Relaxed structures from a DFT study of Zr on Ge's site at the coherent twin boundary on (111) in Ge (Fd-3m)

They can include metastable forms, forms that only their symmetry keeps from distorting, and reference structures, such as a clean host or a free molecule. Many lattices were held, and may come from another functional. Learned potentials proposed many of the starting structures, and made any amorphous part.

A periodic cell with the fault and a point defect at one site (239 Ge and 1 Zr atoms), relaxed in r2SCAN:
240
Lattice="12.0491 -6.9566 0 0 13.9131 0 0 0 32.8123" pbc="T T T"
Ge 8.033 -0.001 2.444
Ge 6.021 3.475 2.447
Ge 0 6.961 2.448
Ge 4.017 6.955 2.444
Ge 6.03 10.43 2.448
Ge 10.021 -3.433 2.452
Zr 0 -0.001 2.452
Ge 4.066 -0.006 2.452
Ge 10.011 3.437 2.452
Ge 2.029 3.522 2.452
Ge 7.984 6.949 2.452
Ge 2.039 10.393 2.453
Ge 8.036 -4.64 3.272
Ge 2.144 -1.238 3.325
Ge 6.056 -1.171 3.272
Ge 10.033 -1.128 3.272
Ge 4.016 2.317 3.272
Ge 8.009 2.296 3.272
Ge 0.001 2.474 3.325
Ge 9.906 5.717 3.325
Ge 2.015 5.827 3.271
Ge 5.994 5.787 3.272
Ge 0.001 9.277 3.272
Ge 4.041 9.251 3.272
Ge 6.028 -1.163 5.73
Ge 10.041 -1.157 5.73
Ge 4.019 2.318 5.729
Ge 8.03 2.315 5.73
Ge 2.008 5.799 5.73
Ge 6.021 5.794 5.73
Ge 0 9.272 5.729
Ge 4.019 9.272 5.73
Ge 8.031 9.275 5.729
Ge 0 2.354 5.765
Ge 10.009 5.778 5.765
Ge 2.04 12.734 5.765
Ge 10.04 -5.796 6.549
Ge 2.011 1.16 6.549
Ge 0.001 11.591 6.549
Ge 4.04 -2.333 6.586
Ge 8.036 -2.319 6.553
Ge 6.025 1.155 6.553
Ge 10.039 1.16 6.553
Ge 4.015 4.638 6.553
Ge 8.011 4.623 6.586
Ge 0.001 4.664 6.586
Ge 2.011 8.117 6.553
Ge 6.026 8.112 6.553
Ge 10.041 -5.798 9.028
Ge 8.036 -2.32 9.033
Ge 2.009 1.159 9.028
Ge 6.024 1.156 9.033
Ge 10.041 1.161 9.033
Ge 4.014 4.637 9.033
Ge 2.01 8.117 9.033
Ge 6.027 8.113 9.033
Ge 0.001 11.593 9.028
Ge 4.029 -2.327 9.056
Ge 8.021 4.629 9.056
Ge 0.001 4.652 9.055
Ge 6.032 -1.16 9.863
Ge 10.035 -1.155 9.863
Ge 0 2.32 9.85
Ge 4.015 2.317 9.853
Ge 8.03 2.31 9.863
Ge 2.013 5.801 9.863
Ge 6.017 5.797 9.863
Ge 10.038 5.794 9.851
Ge 0 9.275 9.853
Ge 4.019 9.266 9.863
Ge 8.034 9.273 9.853
Ge 2.01 12.751 9.851
Ge 8.034 -4.639 12.308
Ge 2.009 -1.161 12.306
Ge 6.029 -1.159 12.315
Ge 10.039 -1.159 12.315
Ge 0.001 2.317 12.306
Ge 4.017 2.317 12.308
Ge 8.034 2.314 12.315
Ge 2.012 5.798 12.315
Ge 6.023 5.798 12.315
Ge 10.042 5.796 12.306
Ge 0.001 9.275 12.308
Ge 4.018 9.271 12.315
Ge 6.026 -3.48 13.126
Ge 10.042 -3.48 13.125
Ge 4.016 -0.002 13.125
Ge 8.033 -0.002 13.137
Ge 2.008 3.476 13.125
Ge 6.024 3.476 13.126
Ge 10.042 3.477 13.125
Ge 0 6.956 13.126
Ge 4.017 6.955 13.137
Ge 8.034 6.955 13.125
Ge 2.009 10.434 13.125
Ge 0.001 13.911 13.124
Ge 6.026 -3.48 15.582
Ge 10.042 -3.48 15.582
Ge 0.001 -0.002 15.581
Ge 4.017 -0.001 15.582
Ge 8.034 -0.001 15.59
Ge 2.009 3.476 15.582
Ge 6.025 3.477 15.582
Ge 10.042 3.477 15.582
Ge 0.001 6.955 15.582
Ge 4.017 6.955 15.59
Ge 8.034 6.955 15.582
Ge 2.009 10.434 15.582
Ge 8.033 -2.322 16.401
Ge 2.008 1.157 16.399
Ge 6.023 1.158 16.4
Ge 10.042 1.159 16.401
Ge 0 4.635 16.399
Ge 4.016 4.635 16.4
Ge 8.033 4.636 16.399
Ge 2.007 8.115 16.401
Ge 6.026 8.115 16.401
Ge 10.041 8.114 16.399
Ge 0 11.593 16.4
Ge 4.017 11.592 16.399
Ge 8.033 -2.322 18.856
Ge 2.009 1.157 18.856
Ge 6.024 1.158 18.856
Ge 10.043 1.158 18.857
Ge 0.001 4.635 18.856
Ge 4.017 4.635 18.856
Ge 8.034 4.636 18.856
Ge 2.008 8.114 18.857
Ge 6.026 8.115 18.856
Ge 10.042 8.114 18.856
Ge 0.001 11.592 18.857
Ge 4.017 11.592 18.856
Ge 6.025 -1.161 19.671
Ge 10.041 -1.162 19.671
Ge 0 2.316 19.673
Ge 4.016 2.316 19.674
Ge 8.033 2.316 19.671
Ge 2.009 5.794 19.671
Ge 6.024 5.795 19.671
Ge 10.041 5.795 19.673
Ge 0 9.274 19.674
Ge 4.016 9.272 19.671
Ge 8.033 9.273 19.674
Ge 2.008 12.751 19.673
Ge 8.034 -4.639 22.128
Ge 2.009 -1.161 22.127
Ge 6.026 -1.159 22.124
Ge 10.041 -1.162 22.124
Ge 0.001 2.317 22.127
Ge 4.018 2.318 22.127
Ge 8.035 2.317 22.124
Ge 2.011 5.795 22.124
Ge 6.026 5.797 22.124
Ge 10.042 5.796 22.127
Ge 0.001 9.273 22.128
Ge 4.017 9.273 22.124
Ge 10.042 -3.48 22.946
Ge 4.017 -0.002 22.946
Ge 8.033 -0.002 22.947
Ge 2.008 3.477 22.946
Ge 6.028 3.478 22.942
Ge 10.041 3.476 22.947
Ge 0 6.951 22.942
Ge 4.017 6.955 22.947
Ge 8.033 6.954 22.947
Ge 2.009 10.432 22.947
Ge 6.022 10.435 22.942
Ge 0 13.911 22.949
Ge 10.04 -3.479 25.423
Ge 4.018 -0.002 25.423
Ge 8.033 -0.002 25.425
Ge 2.009 3.477 25.423
Ge 6.031 3.48 25.417
Ge 10.041 3.475 25.424
Ge 0 6.947 25.417
Ge 4.017 6.955 25.425
Ge 8.032 6.955 25.424
Ge 2.008 10.431 25.423
Ge 6.018 10.437 25.417
Ge 0 13.911 25.427
Ge 8.026 -4.635 26.232
Ge 2.011 -1.162 26.245
Ge 6.025 -1.16 26.247
Ge 10.041 -1.162 26.246
Ge 0.001 2.319 26.245
Ge 4.025 2.322 26.232
Ge 8.034 2.317 26.246
Ge 2.01 5.795 26.246
Ge 6.026 5.796 26.246
Ge 10.041 5.795 26.245
Ge 0.001 9.265 26.232
Ge 4.017 9.274 26.246
Ge 6.023 -1.16 28.702
Ge 10.039 -1.163 28.702
Ge 0 2.319 28.7
Ge 4.031 2.326 28.681
Ge 8.034 2.316 28.702
Ge 2.009 5.793 28.702
Ge 6.025 5.796 28.702
Ge 10.039 5.794 28.7
Ge 0 9.255 28.681
Ge 4.014 9.273 28.702
Ge 8.017 9.282 28.681
Ge 2.01 12.75 28.7
Ge 8.031 -2.32 29.519
Ge 2.028 1.169 29.486
Ge 6.026 1.159 29.519
Ge 10.041 1.155 29.518
Ge 0 4.637 29.521
Ge 4.019 4.637 29.519
Ge 8.032 4.635 29.521
Ge 2.008 8.112 29.519
Ge 6.023 8.116 29.519
Ge 10.021 8.126 29.486
Ge 0 11.569 29.486
Ge 4.017 11.592 29.521
Ge 2.029 1.17 31.935
Ge 10.019 8.127 31.935
Ge 0 11.567 31.935
Ge 8.033 -2.322 31.979
Ge 6.023 1.157 31.979
Ge 10.04 1.158 31.979
Ge 0 4.638 31.98
Ge 4.015 4.634 31.979
Ge 8.03 4.634 31.98
Ge 2.007 8.115 31.979
Ge 6.025 8.113 31.979
Ge 4.018 11.591 31.981
Ge 0 13.911 32.637
Ge 10.043 -3.478 32.8
Ge 4.017 -0.004 32.799
Ge 8.033 -0.002 32.797
Ge 2.007 3.478 32.799
Ge 6.023 3.475 32.8
Ge 10.039 3.477 32.799
Ge 0 6.957 32.801
Ge 4.016 6.955 32.797
Ge 8.032 6.953 32.799
Ge 2.011 10.433 32.8
Ge 6.027 10.431 32.801

A periodic cell with the fault and a point defect at one site (239 Ge and 1 Zr atoms), relaxed in r2SCAN:
240
Lattice="12.0491 -6.9566 0 0 13.9131 0 0 0 32.8123" pbc="T T T"
Ge 6.024 -3.478 2.45
Ge 6.028 3.478 2.45
Ge 0.002 6.953 2.45
Ge 10.04 -3.48 2.451
Ge 4.019 0.001 2.452
Ge 8.035 -0.001 2.454
Ge 2.012 3.477 2.452
Ge 10.044 3.476 2.451
Ge 4.019 6.956 2.454
Ge 8.035 6.958 2.451
Ge 2.008 10.432 2.451
Ge 0.003 -0.001 2.619
Ge 8.033 -4.637 3.27
Ge 2.033 -1.173 3.316
Ge 6.026 -1.159 3.271
Ge 10.044 -1.161 3.27
Ge 0.003 2.344 3.316
Ge 4.021 2.32 3.271
Ge 8.036 2.319 3.271
Ge 2.011 5.796 3.271
Ge 6.029 5.797 3.27
Ge 10.022 5.784 3.316
Ge 0.002 9.272 3.27
Ge 4.018 9.276 3.271
Ge 8.033 -4.639 5.727
Ge 6.027 -1.163 5.728
Ge 10.043 -1.158 5.728
Ge 4.018 2.318 5.727
Ge 8.032 2.317 5.728
Ge 2.009 5.798 5.728
Ge 6.024 5.794 5.728
Ge 0.001 9.273 5.727
Ge 4.02 9.274 5.728
Ge 2.03 -1.173 5.762
Ge 0.001 2.341 5.761
Ge 10.021 5.784 5.761
Ge 8.037 -2.319 6.549
Ge 6.026 1.156 6.549
Ge 10.042 1.16 6.549
Ge 4.016 4.637 6.549
Ge 2.012 8.117 6.549
Ge 6.027 8.113 6.549
Ge 10.041 -5.797 6.552
Ge 4.034 -2.329 6.572
Ge 2.012 1.16 6.552
Ge 8.019 4.627 6.572
Ge 0.002 4.656 6.572
Ge 0.002 11.591 6.552
Ge 10.042 -5.797 9.03
Ge 4.026 -2.324 9.044
Ge 8.036 -2.319 9.028
Ge 2.012 1.159 9.03
Ge 6.026 1.158 9.028
Ge 10.042 1.16 9.028
Ge 0.002 4.645 9.044
Ge 4.017 4.637 9.028
Ge 8.028 4.633 9.044
Ge 2.011 8.116 9.028
Ge 6.027 8.114 9.028
Ge 0.002 11.592 9.03
Ge 8.033 -4.638 9.85
Ge 2.011 -1.161 9.85
Ge 0.001 2.319 9.85
Ge 4.018 2.318 9.85
Ge 10.041 5.795 9.85
Ge 6.03 -1.159 9.855
Ge 10.039 -1.157 9.855
Ge 8.033 2.313 9.855
Ge 2.013 5.799 9.855
Ge 6.021 5.797 9.855
Ge 0.001 9.273 9.85
Ge 4.019 9.27 9.855
Ge 8.035 -4.638 12.304
Ge 2.011 -1.16 12.304
Ge 6.029 -1.159 12.308
Ge 10.041 -1.159 12.308
Ge 0.003 2.318 12.304
Ge 4.019 2.318 12.304
Ge 8.036 2.316 12.308
Ge 2.013 5.797 12.308
Ge 6.025 5.798 12.308
Ge 10.044 5.797 12.304
Ge 0.003 9.274 12.304
Ge 4.019 9.272 12.308
Ge 6.026 -3.479 13.12
Ge 10.043 -3.48 13.12
Ge 0.002 -0.001 13.121
Ge 4.018 -0.001 13.121
Ge 8.035 -0.001 13.127
Ge 2.01 3.477 13.121
Ge 6.027 3.477 13.121
Ge 10.043 3.477 13.121
Ge 0.002 6.955 13.121
Ge 4.018 6.956 13.127
Ge 8.035 6.956 13.12
Ge 2.01 10.434 13.121
Ge 6.026 -3.479 15.577
Ge 10.043 -3.479 15.577
Ge 0.002 -0.001 15.578
Ge 4.018 0 15.577
Ge 8.035 -0.001 15.582
Ge 2.011 3.477 15.577
Ge 6.027 3.478 15.577
Ge 10.044 3.478 15.577
Ge 0.002 6.955 15.577
Ge 4.018 6.956 15.582
Ge 8.035 6.956 15.577
Ge 2.01 10.434 15.577
Ge 10.042 -5.798 16.395
Ge 4.017 -2.32 16.394
Ge 8.034 -2.321 16.394
Ge 2.01 1.158 16.395
Ge 6.025 1.159 16.394
Ge 10.043 1.159 16.394
Ge 0.001 4.636 16.394
Ge 4.018 4.636 16.394
Ge 8.035 4.637 16.394
Ge 2.009 8.115 16.395
Ge 6.027 8.116 16.394
Ge 0.002 11.593 16.395
Ge 10.043 -5.798 18.852
Ge 4.018 -2.319 18.851
Ge 8.034 -2.321 18.85
Ge 2.011 1.159 18.852
Ge 6.026 1.16 18.85
Ge 10.044 1.158 18.85
Ge 0.002 4.636 18.851
Ge 4.019 4.636 18.85
Ge 8.036 4.637 18.851
Ge 2.009 8.115 18.85
Ge 6.027 8.116 18.85
Ge 0.002 11.593 18.852
Ge 8.034 -4.639 19.669
Ge 2.009 -1.16 19.668
Ge 6.026 -1.159 19.665
Ge 10.041 -1.162 19.665
Ge 0.001 2.317 19.668
Ge 4.018 2.318 19.669
Ge 8.035 2.317 19.665
Ge 2.011 5.795 19.665
Ge 6.026 5.797 19.665
Ge 10.043 5.796 19.668
Ge 0.001 9.274 19.669
Ge 4.017 9.273 19.665
Ge 8.034 -4.637 22.123
Ge 2.01 -1.16 22.122
Ge 6.026 -1.157 22.118
Ge 10.041 -1.161 22.118
Ge 0.002 2.318 22.122
Ge 4.02 2.319 22.123
Ge 8.038 2.317 22.118
Ge 2.012 5.795 22.118
Ge 6.027 5.799 22.118
Ge 10.044 5.797 22.122
Ge 0.003 9.273 22.123
Ge 4.016 9.274 22.118
Ge 6.021 -3.476 22.934
Ge 10.043 -3.479 22.942
Ge 0.001 -0.001 22.946
Ge 4.018 -0.001 22.941
Ge 8.034 -0.001 22.942
Ge 2.01 3.477 22.941
Ge 6.031 3.48 22.934
Ge 10.042 3.477 22.942
Ge 0.002 6.95 22.934
Ge 4.018 6.955 22.942
Ge 8.034 6.956 22.942
Ge 2.01 10.434 22.942
Ge 6.015 -3.473 25.408
Ge 10.041 -3.479 25.419
Ge 0.001 -0.001 25.424
Ge 4.018 0 25.419
Ge 8.034 -0.001 25.42
Ge 2.011 3.477 25.419
Ge 6.037 3.483 25.409
Ge 10.043 3.476 25.419
Ge 0.002 6.943 25.408
Ge 4.018 6.955 25.42
Ge 8.034 6.957 25.419
Ge 2.009 10.433 25.419
Ge 8.022 -4.63 26.22
Ge 2.011 -1.16 26.245
Ge 6.026 -1.158 26.242
Ge 10.042 -1.162 26.242
Ge 0.003 2.319 26.245
Ge 4.032 2.326 26.22
Ge 8.038 2.318 26.242
Ge 2.012 5.794 26.242
Ge 6.028 5.799 26.242
Ge 10.042 5.796 26.245
Ge 0.003 9.26 26.22
Ge 4.017 9.275 26.242
Ge 8.011 -4.626 28.666
Ge 2.011 -1.162 28.701
Ge 6.024 -1.159 28.698
Ge 10.041 -1.163 28.699
Ge 0.001 2.32 28.701
Ge 4.04 2.331 28.666
Ge 8.036 2.317 28.698
Ge 2.01 5.794 28.699
Ge 6.027 5.798 28.699
Ge 10.04 5.794 28.701
Ge 0.001 9.247 28.667
Ge 4.015 9.274 28.699
Ge 10.012 -5.78 29.48
Ge 4.019 -2.32 29.52
Ge 8.032 -2.317 29.517
Ge 2.041 1.176 29.479
Ge 6.03 1.16 29.517
Ge 10.042 1.155 29.517
Ge 0.002 4.638 29.519
Ge 4.021 4.639 29.517
Ge 8.033 4.636 29.519
Ge 2.011 8.111 29.517
Ge 6.023 8.116 29.517
Ge 0.002 11.557 29.48
Ge 9.909 -5.721 31.922
Ge 2.143 1.235 31.922
Ge 0.002 11.441 31.923
Ge 4.015 -2.319 31.979
Ge 8.011 -2.297 31.978
Ge 10.036 1.127 31.979
Ge 6.056 1.168 31.978
Ge 0.001 4.634 31.979
Ge 8.036 4.637 31.979
Ge 4.041 4.659 31.978
Ge 2.018 8.083 31.978
Ge 5.996 8.125 31.979
Ge 6.021 -3.476 32.802
Ge 10.013 -3.44 32.798
Zr 0.002 0 32.804
Ge 4.066 0.005 32.799
Ge 8.034 -0.001 32.807
Ge 10.024 3.433 32.798
Ge 2.04 3.515 32.799
Ge 6.031 3.48 32.803
Ge 0.002 6.949 32.802
Ge 4.018 6.956 32.807
Ge 7.987 6.961 32.798
Ge 2.029 10.389 32.799
